Relaxed crystal structures

Cu2TeCl (P4mm), relaxed in r2SCAN+rVV10:
{"group": "P4mm", "cell": {"a": 3.722, "c": 6.198}, "sites": [["Cu", "2c", 0.5, 0, 0], ["Te", "1a", 0, 0, 0.2817], ["Cl", "1b", 0.5, 0.5, 0.7446]]}

Cu2TeCl (I-42d), relaxed in r2SCAN+rVV10:
{"group": "I-42d", "cell": {"a": 5.593, "c": 11.327}, "sites": [["Te", "4a", 0, 0, 0], ["Cl", "4b", 0, 0, 0.5], ["Cu", "8d", 0.2692, 0.25, 0.125]]}

BiCuOTe (P4/nmm), relaxed in PBEsol:
{"group": "P4/nmm", "origin": 2, "cell": {"a": 3.997, "c": 9.52}, "sites": [["Bi", "2c", 0.25, 0.25, 0.3715], ["Cu", "2a", 0.75, 0.25, 0], ["O", "2b", 0.75, 0.25, 0.5], ["Te", "2c", 0.25, 0.25, 0.8212]]}

Cu3SnTe4 (I-42m), relaxed in r2SCAN+rVV10:
{"group": "I-42m", "cell": {"a": 5.994, "c": 12.086}, "sites": [["Cu", "2a", 0, 0, 0], ["Cu", "4d", 0, 0.5, 0.25], ["Sn", "2b", 0, 0, 0.5], ["Te", "8i", 0.2315, 0.2315, 0.1341]]}
